Relaxed structures: Ba2Sr2P2O

In Ba2Sr2P2O, a fraction x of the Sr atoms was replaced by Ca. Every composition used one cell of 7 atoms with 2 of these sites, and the atoms and the lattice relaxed.

Ba2Sr2P2O (I4/mmm), relaxed in HSE06 (VASP):
{"group": "I4/mmm", "cell": {"a": 4.871, "c": 16.75}, "sites": [["Ba", "4e", 0, 0, 0.1735], ["O", "2a", 0, 0, 0], ["P", "4e", 0, 0, 0.3694], ["Sr", "4c", 0, 0.5, 0]]}

Ba2Sr2P2O (I4/mmm), relaxed in optB88-vdW (SIESTA):
{"group": "I4/mmm", "cell": {"a": 4.884, "c": 16.806}, "sites": [["Ba", "4e", 0, 0, 0.1735], ["O", "2a", 0, 0, 0], ["P", "4e", 0, 0, 0.3696], ["Sr", "4c", 0, 0.5, 0]]}

Ba2SrCaP2O (Immm), relaxed in PBEsol (Quantum ESPRESSO):
{"group": "Immm", "cell": {"a": 4.636, "b": 4.789, "c": 16.579}, "sites": [["Ba", "4i", 0, 0, 0.1722], ["Ca", "2b", 0, 0.5, 0.5], ["O", "2a", 0, 0, 0], ["P", "4i", 0, 0, 0.3721], ["Sr", "2d", 0, 0.5, 0]]}

Ba2SrCaP2O (Immm), relaxed in r2SCAN (VASP):
{"group": "Immm", "cell": {"a": 4.698, "b": 4.844, "c": 16.748}, "sites": [["Ba", "4i", 0, 0, 0.1718], ["Ca", "2b", 0, 0.5, 0.5], ["O", "2a", 0, 0, 0], ["P", "4i", 0, 0, 0.372], ["Sr", "2d", 0, 0.5, 0]]}

Ba2SrCaP2O (Immm), relaxed in optB88-vdW (SIESTA):
{"group": "Immm", "cell": {"a": 4.69, "b": 4.851, "c": 16.773}, "sites": [["Ba", "4i", 0, 0, 0.1721], ["Ca", "2b", 0, 0.5, 0.5], ["O", "2a", 0, 0, 0], ["P", "4i", 0, 0, 0.3718], ["Sr", "2d", 0, 0.5, 0]]}

Ba2Ca2P2O (I4/mmm), relaxed in optB88-vdW (SIESTA):
{"group": "I4/mmm", "cell": {"a": 4.653, "c": 16.703}, "sites": [["Ba", "4e", 0, 0, 0.1706], ["Ca", "4c", 0, 0.5, 0], ["O", "2a", 0, 0, 0], ["P", "4e", 0, 0, 0.3757]]}
